Relaxed crystal structures

BaAs (P-62m), relaxed in r2SCAN+rVV10:
{"group": "P-62m", "cell": {"a": 8.704, "c": 6.546}, "sites": [["Ba", "3f", 0.3063, 0, 0], ["Ba", "3g", 0.642, 0, 0.5], ["As", "2e", 0, 0, 0.3111], ["As", "4h", "1/3", "2/3", 0.1948]]}

RuB2 (Pnma), relaxed in r2SCAN+rVV10:
{"group": "Pnma", "cell": {"a": 5.105, "b": 5.079, "c": 4.03}, "sites": [["Ru", "4c", 0.0076, 0.25, 0.1231], ["B", "8d", 0.1471, 0.0781, 0.6063]]}

RbTe (P63/mmc), relaxed in r2SCAN+rVV10:
{"group": "P6_3/mmc", "cell": {"a": 5.794, "c": 6.23}, "sites": [["Rb", "2c", "1/3", "2/3", 0.25], ["Te", "2a", 0, 0, 0]]}

RbTe (P63/mmc), relaxed in r2SCAN:
{"group": "P6_3/mmc", "cell": {"a": 5.853, "c": 6.253}, "sites": [["Rb", "2c", "1/3", "2/3", 0.25], ["Te", "2a", 0, 0, 0]]}
